Relaxed structures from a DFT study of these cases:
- a Ga vacancy near the interface of amorphous Al2O3 on amorphous InGaZnO4
- a Ga vacancy with added H near the interface of amorphous Al2O3 on amorphous InGaZnO4

They can include metastable forms and reference structures, such as a clean host or a free molecule. Learned potentials proposed many of the starting structures, and made any amorphous part.

A periodic cell (Al52Ga19HIn20O158Zn20, charge -2), relaxed in r2SCAN:
270
Lattice="11 0 0 0 11 0 0 0 25.6374" pbc="T T T"
O 7.593 9.473 0.209
O 0.307 9.91 0.233
Ga 8.309 3.752 0.313
In 2.571 3.935 0.477
Zn 6.948 0.239 0.688
Zn 3.581 0.525 0.689
O 5.718 7.176 0.665
Ga 5.693 5.284 1.091
O 8.95 5.338 1.095
In 3.576 7.497 1.098
O 1.388 7.704 1.127
In 9.427 9.082 1.064
O 5.847 3.211 1.178
In 10.938 6.137 1.177
O 3.837 5.373 1.281
O 3.067 2.199 1.623
O 9.092 2.672 1.607
Zn 10.995 2.881 1.646
O 3.349 9.774 1.563
O 0.394 0.959 1.732
Zn 1.474 9.622 1.867
O 0.917 4.474 2.178
O 5.774 0.274 2.299
O 9.642 7.527 2.545
O 8.797 10.582 2.46
Ga 5.809 2.093 2.587
O 6.372 5.531 2.877
Zn 8.42 5.808 2.977
Ga 10.372 0.28 3.098
O 4.258 7.664 3.112
Ga 2.825 2.013 3.424
Zn 8.846 2.857 3.521
O 0.399 9.708 3.51
In 4.259 9.851 3.48
O 1.064 6.728 3.718
O 7.186 2.005 3.804
O 4.582 2.637 3.888
O 2.845 0.313 4.045
Zn 4.984 4.651 4.013
Ga 1.329 4.877 3.971
Ga 10.72 7.965 4.004
In 7.376 10.888 4.17
O 1.606 2.992 4.345
O 9.303 4.543 4.262
In 5.985 7.289 4.348
Zn 2.875 7.113 4.378
O 6.034 9.348 4.38
O 10.094 1.444 4.485
O 3.19 5.164 4.553
O 7.874 6.871 5.053
Zn 1.61 10.206 5.085
O 2.978 8.856 5.175
O 6.163 4.144 5.519
O 8.75 10.034 5.506
Ga 5.618 2.365 5.569
Zn 0.062 2.944 5.654
O 10.588 8.077 5.791
O 6.43 0.788 5.93
O 0.804 4.894 5.873
In 8.228 4.95 5.995
O 4.975 6.845 6.165
In 2.723 3.986 6.361
In 9.732 0.533 6.522
O 4.041 2.278 6.592
In 8.609 8.227 6.688
O 0.754 10.705 6.742
Zn 0.249 6.509 6.775
O 9.599 2.638 6.966
In 3.829 8.333 7.052
O 1.385 2.481 7.161
Zn 2.678 0.906 7.299
O 9.368 6.256 7.404
Zn 5.571 5.463 7.48
O 4.003 10.399 7.512
O 1.701 7.66 7.637
In 6.189 10.806 7.749
O 7.34 4.454 7.823
O 3.921 4.517 7.942
O 6.948 8.794 7.889
Ga 0.757 9.259 7.937
O 8.331 0.407 8.123
In 8.016 2.552 8.502
O 6.003 1.912 8.607
Ga 4.347 2.793 8.588
O 10.02 9.001 8.59
In 0.206 3.033 8.823
Zn 8.472 5.507 9.053
O 4.104 8.291 9.149
O 3.245 1.308 9.231
O 5.868 6.14 9.322
O 1.804 9.783 9.388
O 10.833 1.091 9.506
O 9.387 3.779 9.62
Zn 2.279 7.484 9.639
Ga 3.74 10.124 9.607
In 6.211 8.147 9.83
O 5.622 10.451 9.853
O 1.704 3.852 9.955
In 9.242 10.88 9.957
Ga 9.961 7.867 10.139
Zn 1.536 0.536 10.159
O 0.455 6.889 10.344
O 8.327 7.009 10.266
O 4.588 3.503 10.376
Zn 6.017 1.354 10.541
O 8.002 1.494 10.58
Ga 4.718 5.423 10.568
O 3.094 6.27 10.851
Ga 2.939 2.983 11.133
O 9.74 9.364 11.28
In 1.306 5.298 11.542
O 3.365 9.869 11.592
O 2.096 1.469 11.686
In 9.184 2.806 11.685
O 6.177 8.645 11.888
Zn 7.565 6.232 12.003
O 10.966 3.684 12.149
O 5.628 5.857 12.121
O 5.248 1.239 12.267
Zn 5.163 10.28 12.277
O 8.211 4.485 12.44
H 3.608 7.129 12.499
O 2.903 4.131 12.564
O 10.142 1.119 12.795
Ga 0.961 1.352 13.074
Ga 9.84 8.911 13.075
Ga 2.417 9.276 13.093
Zn 4.474 4.841 13.342
O 3.365 7.594 13.323
O 8.407 7.676 13.298
O 0.642 8.334 13.309
O 0.669 5.604 13.617
Ga 5.982 2 13.71
Ga 6.73 8.42 13.655
O 7.839 2.168 13.842
Al 0.015 4.02 13.88
O 1.559 10.803 13.869
O 5.926 3.792 14.095
Al 7.79 4.034 14.084
O 6.346 10.184 14.073
O 0.987 2.637 14.367
Al 0.752 7.043 14.531
O 9.555 9.922 14.576
In 9.356 1.034 14.8
O 9.519 3.903 14.857
O 3.184 9.283 15.012
O 7.505 5.564 15.051
O 4.178 5.74 15.233
Al 3.741 7.569 15.2
O 5.8 7.627 15.197
O 5.368 1.431 15.408
O 10.319 7.247 15.535
O 2.071 6.819 15.63
Al 1.995 10.451 15.575
Al 6.256 10.916 15.656
O 3.113 3.43 15.837
Al 5.858 5.719 15.792
Al 8.762 6.476 15.945
Al 2.547 5.106 16.05
Al 9.903 8.96 16.028
Al 1.443 2.561 16.104
O 7.892 0.293 16.247
O 2.261 1.009 16.284
O 0.534 9.673 16.35
Al 4.647 2.778 16.391
O 0.747 4.298 16.391
O 8.286 8.196 16.372
O 10.56 1.894 16.465
Al 9.875 3.606 16.671
O 5.752 4.141 16.78
O 5.609 9.755 16.797
Al 6.59 8.214 16.901
O 8.092 2.845 17.212
O 8.972 5.186 17.186
O 4.008 7.701 17.255
O 6.644 6.4 17.379
Al 7.308 4.38 17.588
O 2.793 10.191 17.703
Al 7.942 1.188 17.766
O 2.638 5.274 17.829
Al 4.253 9.331 17.823
O 4.331 1.953 17.916
Al 2.678 1.063 18.126
O 1.581 2.56 18.089
Al 1.042 9.603 18.06
Al 2.81 6.925 18.317
Al 1.166 4.358 18.434
O 10.32 3.512 18.515
O 1.426 7.968 18.548
O 10.234 9.107 18.547
O 6.529 0.563 18.645
Al 10.927 1.81 18.663
O 6.808 8.524 18.7
O 0.898 0.204 18.841
O 9.356 0.837 18.765
O 0.139 5.778 18.837
Al 7.243 6.806 19.13
Al 9.494 5.063 19.2
O 7.499 4.756 19.317
Al 10.733 7.455 19.255
O 8.976 6.85 19.362
Al 5.154 1.534 19.454
O 4.603 9.361 19.624
Al 9.52 10.312 19.642
Al 6.429 9.99 19.765
O 3.38 0.905 19.881
O 3.504 6.781 19.943
O 1.878 4.286 20.273
O 5.993 6.412 20.348
O 6.021 2.818 20.447
O 0.468 1.911 20.47
O 8.032 10.191 20.507
Al 1.004 0.199 20.723
Al 4.885 7.783 20.744
Al 6.192 4.642 20.761
O 5.607 0.368 20.872
O 9.806 4.718 20.935
O 2.112 9.766 20.852
Al 3.799 10.493 20.933
Al 2.97 5.482 21.002
O 0.158 7.482 20.985
O 10.475 10.363 21.085
Al 1.334 3.048 21.417
O 6.235 8.792 21.469
O 4.399 4.585 21.603
Al 6.62 1.673 21.81
Al 0.097 5.79 21.796
Al 1.708 8.175 21.765
O 3.653 8.251 22.017
O 1.872 6.282 22.141
Al 7.624 9.63 22.129
O 8.29 2.344 22.242
O 7.217 4.861 22.292
Al 8.901 4.2 22.375
O 1.033 0.446 22.546
O 2.714 2.468 22.463
O 0.482 3.989 22.625
O 3.9 10.949 22.751
Al 4.163 3.385 22.892
Al 10.64 10.235 22.872
O 7.013 0.109 23.011
O 9.083 9.078 22.991
O 5.637 2.423 23.115
O 9.822 5.952 23.079
Al 2.498 0.874 23.3
O 0.789 8.84 23.274
O 5.049 6.425 23.609
Al 4.164 7.892 23.643
Al 6.602 5.746 23.709
Al 5.374 10.818 23.739
Al 9.298 7.463 23.762
Al 8.722 1.722 23.867
O 10.019 0.533 24.183
O 9.334 3.549 24.191
O 7.601 7.153 24.198
Al 0.119 3.938 24.316
O 5.377 9.114 24.256
O 4.064 3.473 24.663
O 2.845 8.024 24.77
O 2.179 0.553 24.964
Al 5.726 2.649 25.015
Al 1.063 8.384 25.017
O 6.699 4.589 25.092
O 5.212 0.814 25.21
O 7.521 1.955 25.175
O 0.993 5.156 25.214
O 10.273 7.666 25.234
Al 6.574 8.208 25.209
O 0.599 2.581 25.338
Al 0.469 0.742 25.503

A periodic cell (Al52Ga19HIn20O158Zn20, charge -1, net moment 1 μB), relaxed in r2SCAN:
270
Lattice="11 0 0 0 11 0 0 0 25.6374" pbc="T T T"
O 7.588 9.482 0.222
Ga 8.309 3.744 0.316
O 0.29 9.914 0.257
In 2.577 3.941 0.479
Zn 6.935 0.245 0.664
Zn 3.571 0.514 0.651
O 5.734 7.194 0.751
Ga 5.699 5.294 1.089
O 8.964 5.318 1.12
In 3.574 7.493 1.097
In 9.412 9.081 1.067
O 5.859 3.212 1.186
In 10.933 6.14 1.163
O 1.377 7.707 1.16
O 3.842 5.367 1.317
O 3.078 2.186 1.607
O 9.076 2.654 1.625
Zn 10.979 2.888 1.644
O 3.332 9.794 1.575
O 0.405 0.967 1.75
Zn 1.46 9.618 1.878
O 0.906 4.48 2.179
O 5.804 0.268 2.326
O 8.786 10.585 2.479
Ga 5.782 2.092 2.577
O 9.616 7.537 2.56
O 6.371 5.526 2.893
Zn 8.427 5.803 2.978
Ga 10.36 0.292 3.092
O 4.223 7.678 3.122
Ga 2.811 2.005 3.397
Zn 8.799 2.858 3.515
O 0.384 9.72 3.529
In 4.25 9.861 3.47
O 1.017 6.729 3.759
O 7.126 2.034 3.86
O 4.558 2.652 3.876
Zn 4.946 4.66 3.983
Ga 1.307 4.878 3.963
Ga 10.688 7.987 4.014
O 2.862 0.329 4.084
In 7.346 10.875 4.146
O 1.608 2.992 4.329
O 9.284 4.523 4.287
In 5.979 7.285 4.299
Zn 2.828 7.132 4.351
O 5.998 9.343 4.415
O 10.059 1.442 4.496
O 3.163 5.183 4.555
O 7.859 6.872 5.05
Zn 1.593 10.245 5.08
O 2.936 8.863 5.192
Ga 5.663 2.366 5.503
O 6.126 4.175 5.523
O 8.705 10.011 5.5
Zn 0.036 2.918 5.599
O 10.563 8.075 5.816
O 6.417 0.769 5.941
O 0.771 4.854 5.873
In 8.178 4.951 5.988
O 5.003 6.862 6.149
In 2.712 3.962 6.315
In 9.7 0.503 6.501
O 4.093 2.296 6.584
Zn 0.18 6.461 6.728
In 8.568 8.212 6.666
O 0.701 10.679 6.731
O 9.619 2.608 7.01
In 3.807 8.304 7.005
O 1.387 2.437 7.096
Zn 2.709 0.94 7.311
Zn 5.568 5.474 7.435
O 9.312 6.243 7.416
O 1.66 7.591 7.629
O 3.955 10.376 7.603
In 6.18 10.79 7.748
O 7.31 4.403 7.827
O 3.889 4.579 7.904
O 6.921 8.781 7.897
Ga 0.726 9.213 7.886
O 8.328 0.381 8.133
In 8.011 2.524 8.529
Ga 4.432 2.868 8.486
O 6.002 1.861 8.624
O 10.007 8.984 8.596
In 0.138 3.009 8.704
Zn 8.421 5.479 9.062
O 4.023 8.089 9.12
O 3.177 1.608 9.22
O 5.91 6.125 9.317
O 1.775 9.82 9.305
Zn 2.258 7.167 9.494
O 10.823 1.135 9.573
Ga 3.687 9.898 9.564
O 9.374 3.774 9.654
In 6.253 8.125 9.827
O 5.546 10.358 9.845
O 1.561 3.911 9.893
In 9.261 10.874 9.959
Zn 1.569 0.557 10.066
Ga 9.951 7.856 10.12
O 4.63 3.546 10.321
O 0.445 6.848 10.32
O 8.321 7 10.284
Zn 5.99 1.315 10.524
O 7.983 1.463 10.591
Ga 4.767 5.412 10.557
Ga 2.906 2.943 10.815
O 3.049 6.112 10.892
O 9.743 9.343 11.275
In 1.078 5.197 11.514
O 3.321 9.814 11.457
O 2.144 1.481 11.623
In 9.198 2.759 11.705
O 6.091 8.594 11.9
Zn 7.581 6.226 12.037
O 5.601 5.889 12.14
O 5.205 1.192 12.237
Zn 5.133 10.257 12.207
O 0.005 3.517 12.306
O 2.927 4.171 12.378
O 8.236 4.48 12.417
H 3.88 7.407 12.631
O 10.152 0.972 12.748
Ga 2.217 9.214 12.771
Ga 0.95 1.332 12.946
Ga 9.783 8.954 13.082
O 0.603 8.287 13.223
Zn 4.502 4.788 13.31
O 8.379 7.704 13.287
O 3.43 7.852 13.371
O 0.573 5.582 13.544
Ga 5.995 1.938 13.664
O 7.851 2.118 13.743
Ga 6.706 8.432 13.663
O 1.681 10.712 13.737
O 5.939 3.739 14.019
O 6.386 10.211 14.037
Al 0.116 3.959 14.096
Al 7.801 3.998 14.05
O 1.045 2.443 14.359
Al 0.692 7.005 14.486
O 9.63 9.926 14.615
In 9.405 1.061 14.778
O 9.484 3.747 14.85
O 7.518 5.552 15.001
O 4.189 5.708 15.14
Al 3.739 7.52 15.187
O 5.789 7.62 15.178
O 5.415 1.427 15.395
O 3.3 9.32 15.432
O 2.076 6.794 15.494
O 10.31 7.257 15.53
Al 1.94 10.464 15.462
Al 6.354 10.94 15.626
O 3.146 3.406 15.805
Al 5.871 5.73 15.764
Al 8.733 6.5 15.945
O 0.751 4.281 15.984
Al 2.515 5.078 16.005
Al 1.496 2.507 16.1
Al 9.929 8.97 16.104
O 7.966 0.335 16.228
O 2.296 0.93 16.31
O 8.276 8.223 16.345
O 0.595 9.672 16.345
Al 4.68 2.768 16.39
O 10.597 1.883 16.504
Al 9.846 3.578 16.671
O 5.777 4.15 16.736
O 5.691 9.778 16.749
Al 6.594 8.218 16.937
O 9.006 5.189 17.141
Al 4.034 9.371 17.06
O 8.11 2.87 17.227
O 4.052 7.622 17.194
O 6.694 6.392 17.342
Al 7.32 4.418 17.582
Al 7.97 1.212 17.763
O 2.559 5.295 17.776
O 4.342 1.98 17.922
O 1.614 2.609 18.034
O 2.882 10.201 17.967
Al 1.114 9.628 18.082
Al 2.715 1.056 18.185
Al 2.87 6.937 18.348
O 10.378 3.541 18.477
O 1.443 7.955 18.491
O 10.253 9.129 18.493
O 6.53 0.611 18.584
Al 10.933 1.809 18.631
Al 1.244 4.344 18.628
O 6.849 8.53 18.685
O 0.914 0.244 18.823
O 9.351 0.832 18.787
O 0.184 5.761 18.893
Al 7.272 6.828 19.143
Al 9.512 5.079 19.198
Al 10.775 7.463 19.234
O 7.538 4.793 19.303
O 9.018 6.869 19.303
Al 5.168 1.587 19.477
Al 6.387 10.06 19.618
Al 9.471 10.277 19.642
O 3.409 0.977 19.933
O 4.727 9.345 19.864
O 3.519 6.758 19.964
O 1.956 4.25 20.327
O 6.009 6.434 20.335
O 0.488 1.942 20.436
O 6.031 2.887 20.445
O 7.96 10.064 20.48
Al 0.984 0.213 20.717
Al 6.202 4.687 20.791
Al 4.934 7.824 20.847
O 5.695 0.44 20.858
O 9.8 4.74 20.932
O 2.101 9.784 20.852
Al 3.805 10.495 20.901
O 0.162 7.523 20.971
Al 2.987 5.512 21.071
O 10.44 10.391 21.071
Al 1.34 3.023 21.468
O 4.418 4.631 21.67
Al 6.633 1.712 21.813
Al 0.065 5.827 21.794
Al 1.712 8.189 21.788
O 6.248 8.583 21.864
O 3.594 8.171 22.076
O 8.303 2.365 22.245
O 1.816 6.263 22.155
Al 7.6 9.595 22.154
O 7.229 4.893 22.314
Al 8.915 4.218 22.395
O 1.02 0.478 22.525
O 2.724 2.474 22.505
O 0.432 3.961 22.629
O 3.923 10.939 22.727
Al 4.173 3.399 22.921
Al 10.627 10.243 22.868
O 7.039 0.119 23.033
O 9.098 9.089 23.002
O 5.654 2.45 23.125
O 9.804 5.971 23.077
Al 2.508 0.849 23.282
O 0.793 8.869 23.285
Al 6.609 5.771 23.738
Al 4.169 7.903 23.688
Al 5.388 10.799 23.738
O 5.042 6.427 23.756
Al 9.283 7.478 23.779
Al 8.704 1.704 23.862
O 10.022 0.538 24.186
O 9.328 3.553 24.217
Al 0.116 3.921 24.328
O 7.612 7.152 24.275
O 5.309 9.144 24.389
O 4.075 3.48 24.689
O 2.822 8.015 24.798
O 2.164 0.525 24.943
Al 5.732 2.655 25.02
Al 1.054 8.395 25.028
O 6.71 4.595 25.113
O 5.212 0.825 25.205
O 7.522 1.955 25.185
O 0.995 5.145 25.214
O 10.28 7.666 25.241
Al 6.553 8.21 25.245
O 0.602 2.573 25.356
Al 0.464 0.739 25.503

A periodic cell (Al52Ga19HIn20O158Zn20, charge -1, net moment 1 μB), relaxed in r2SCAN:
270
Lattice="11 0 0 0 11 0 0 0 25.6374" pbc="T T T"
O 7.588 9.479 0.212
O 0.298 9.916 0.242
Ga 8.299 3.748 0.313
In 2.567 3.941 0.473
Zn 6.947 0.246 0.681
Zn 3.568 0.528 0.673
O 5.71 7.186 0.669
Ga 5.691 5.293 1.081
O 8.948 5.332 1.095
In 3.568 7.498 1.096
O 1.382 7.71 1.134
In 9.419 9.087 1.065
O 5.857 3.214 1.178
In 10.93 6.144 1.166
O 3.836 5.373 1.292
O 3.07 2.201 1.613
O 9.071 2.667 1.622
Zn 10.976 2.893 1.648
O 3.341 9.787 1.563
O 0.39 0.97 1.742
Zn 1.466 9.624 1.873
O 0.902 4.486 2.18
O 5.795 0.277 2.316
O 9.633 7.532 2.546
O 8.788 10.586 2.472
Ga 5.795 2.098 2.581
O 6.367 5.543 2.871
Zn 8.419 5.804 2.967
Ga 10.365 0.287 3.099
O 4.237 7.679 3.115
Ga 2.814 2.015 3.408
Zn 8.818 2.856 3.526
O 0.395 9.719 3.524
In 4.254 9.864 3.47
O 1.051 6.741 3.739
O 7.144 2.028 3.851
O 4.566 2.65 3.879
Zn 4.959 4.662 3.986
Ga 1.318 4.89 3.968
Ga 10.705 7.979 4.006
O 2.847 0.324 4.056
In 7.358 10.886 4.168
O 1.609 3.004 4.334
O 9.287 4.539 4.271
In 5.977 7.294 4.32
Zn 2.856 7.137 4.38
O 6.013 9.352 4.397
O 10.074 1.442 4.497
O 3.178 5.185 4.559
O 7.859 6.88 5.051
Zn 1.605 10.236 5.095
O 2.969 8.876 5.198
Ga 5.653 2.371 5.523
O 6.142 4.174 5.506
O 8.727 10.025 5.506
Zn 0.057 2.924 5.623
O 10.565 8.071 5.797
O 6.41 0.772 5.948
O 0.786 4.88 5.876
In 8.197 4.96 5.985
O 4.994 6.885 6.168
In 2.719 3.979 6.338
In 9.726 0.505 6.525
O 4.086 2.3 6.598
Zn 0.202 6.492 6.747
In 8.582 8.223 6.672
O 0.737 10.686 6.758
O 9.63 2.61 7.004
In 3.826 8.348 7.044
O 1.393 2.458 7.121
Zn 2.703 0.945 7.37
Zn 5.583 5.495 7.445
O 9.324 6.257 7.418
O 1.684 7.64 7.645
O 3.956 10.394 7.65
O 7.316 4.409 7.808
In 6.167 10.799 7.771
O 3.917 4.586 7.91
O 6.934 8.793 7.908
Ga 0.771 9.26 7.961
O 8.332 0.384 8.136
In 8.012 2.524 8.512
Ga 4.436 2.871 8.504
O 6.007 1.865 8.628
O 10.037 9.007 8.613
In 0.152 3.015 8.748
Zn 8.415 5.492 9.06
O 4.058 8.114 9.168
O 3.178 1.623 9.262
O 5.959 6.134 9.32
O 1.815 9.829 9.399
O 10.845 1.107 9.547
Zn 2.289 7.209 9.514
O 9.352 3.769 9.635
Ga 3.71 9.892 9.713
O 1.586 3.943 9.893
In 6.284 8.137 9.853
O 5.56 10.375 9.878
In 9.265 10.877 9.969
Ga 9.98 7.876 10.14
Zn 1.564 0.553 10.174
O 4.66 3.539 10.331
O 0.482 6.885 10.327
O 8.357 7.008 10.29
Zn 5.989 1.326 10.543
O 7.984 1.455 10.598
Ga 4.819 5.399 10.557
Ga 2.913 2.964 10.826
O 3.102 6.097 10.841
O 9.768 9.357 11.298
In 1.162 5.274 11.524
O 3.374 9.823 11.632
O 2.105 1.551 11.677
In 9.159 2.786 11.692
O 6.18 8.618 11.917
Zn 7.602 6.249 12.043
O 5.623 5.906 12.14
O 10.921 3.688 12.186
O 5.243 1.214 12.268
Zn 5.184 10.268 12.307
O 2.96 4.208 12.369
O 8.181 4.477 12.431
H 3.936 7.241 12.592
O 10.152 1.118 12.804
Ga 0.974 1.353 13.062
Ga 9.864 8.915 13.094
Ga 2.417 9.236 13.126
O 3.41 7.555 13.344
O 8.427 7.676 13.311
O 0.662 8.308 13.318
Zn 4.493 4.874 13.352
O 0.703 5.587 13.62
Ga 5.983 1.98 13.704
Ga 6.757 8.423 13.69
O 7.837 2.166 13.836
Al 0.014 4.017 13.925
O 1.568 10.8 13.851
O 5.907 3.777 14.062
Al 7.777 4.03 14.081
O 6.36 10.186 14.083
O 1.055 2.661 14.332
Al 0.753 7.024 14.55
O 9.566 9.91 14.594
In 9.352 1.02 14.801
O 9.504 3.906 14.857
O 7.494 5.565 15.041
O 3.177 9.279 15.006
O 4.191 5.732 15.229
Al 3.758 7.574 15.227
O 5.805 7.632 15.209
O 5.373 1.43 15.406
O 10.321 7.237 15.545
O 2.086 6.817 15.629
Al 1.997 10.46 15.569
Al 6.258 10.918 15.67
O 3.126 3.436 15.82
Al 5.864 5.73 15.818
Al 8.757 6.471 15.947
Al 1.449 2.563 16.091
Al 2.545 5.103 16.055
Al 9.912 8.955 16.061
O 7.896 0.288 16.251
O 2.27 1.015 16.274
O 0.749 4.301 16.343
O 0.548 9.672 16.343
O 10.571 1.901 16.419
Al 4.653 2.777 16.39
O 8.285 8.192 16.367
Al 9.871 3.599 16.67
O 5.766 4.137 16.772
O 5.607 9.752 16.8
Al 6.599 8.22 16.916
O 8.1 2.836 17.212
O 8.967 5.179 17.182
O 4.006 7.7 17.252
O 6.644 6.404 17.385
Al 7.314 4.366 17.598
O 2.8 10.195 17.693
Al 7.945 1.182 17.772
O 2.635 5.27 17.828
Al 4.256 9.33 17.832
O 4.334 1.958 17.913
Al 2.683 1.065 18.122
O 1.581 2.566 18.074
Al 1.054 9.606 18.054
Al 2.809 6.922 18.322
O 10.329 3.511 18.505
Al 1.173 4.356 18.455
O 1.429 7.971 18.544
O 10.23 9.107 18.515
O 6.529 0.563 18.644
Al 10.937 1.812 18.678
O 6.815 8.526 18.706
O 0.907 0.207 18.834
O 9.369 0.835 18.755
O 0.141 5.777 18.825
Al 7.246 6.806 19.139
Al 9.497 5.065 19.2
Al 10.736 7.455 19.248
O 7.503 4.756 19.32
O 8.981 6.852 19.354
Al 5.154 1.536 19.456
O 4.604 9.359 19.626
Al 9.522 10.306 19.633
Al 6.429 9.99 19.774
O 3.382 0.906 19.876
O 3.505 6.779 19.943
O 1.878 4.286 20.275
O 6.021 2.821 20.446
O 5.994 6.412 20.351
O 0.474 1.912 20.467
O 8.036 10.198 20.506
Al 1.01 0.197 20.72
Al 4.886 7.783 20.75
Al 6.189 4.643 20.768
O 2.116 9.767 20.847
O 5.607 0.37 20.872
O 9.81 4.72 20.932
Al 3.801 10.496 20.934
Al 2.97 5.484 21.009
O 0.161 7.483 20.977
O 10.483 10.353 21.071
Al 1.332 3.049 21.425
O 6.239 8.798 21.465
O 4.398 4.586 21.606
Al 6.62 1.677 21.811
Al 0.096 5.795 21.798
Al 1.708 8.177 21.766
O 3.652 8.251 22.018
O 1.869 6.283 22.143
Al 7.626 9.636 22.13
O 8.291 2.348 22.24
O 7.218 4.864 22.294
Al 8.902 4.205 22.375
O 1.029 0.449 22.537
O 2.712 2.47 22.465
O 0.475 3.99 22.628
O 3.897 10.953 22.751
Al 4.161 3.387 22.895
Al 10.639 10.237 22.865
O 7.013 0.114 23.011
O 9.085 9.082 22.988
O 5.635 2.424 23.116
O 9.818 5.956 23.077
Al 2.493 0.875 23.297
O 0.788 8.845 23.274
O 5.048 6.43 23.613
Al 4.16 7.896 23.646
Al 6.601 5.752 23.708
Al 5.373 10.823 23.738
Al 9.295 7.468 23.762
Al 8.721 1.726 23.863
O 10.019 0.536 24.18
O 9.329 3.552 24.194
O 7.598 7.159 24.2
Al 0.114 3.942 24.319
O 5.373 9.119 24.255
O 4.063 3.476 24.666
O 2.84 8.029 24.773
O 2.165 0.556 24.959
Al 5.723 2.652 25.013
Al 1.058 8.393 25.018
O 6.694 4.596 25.093
O 5.211 0.817 25.214
O 7.52 1.959 25.174
O 0.993 5.16 25.212
O 10.27 7.672 25.234
Al 6.569 8.214 25.209
O 0.589 2.587 25.348
Al 0.459 0.748 25.505
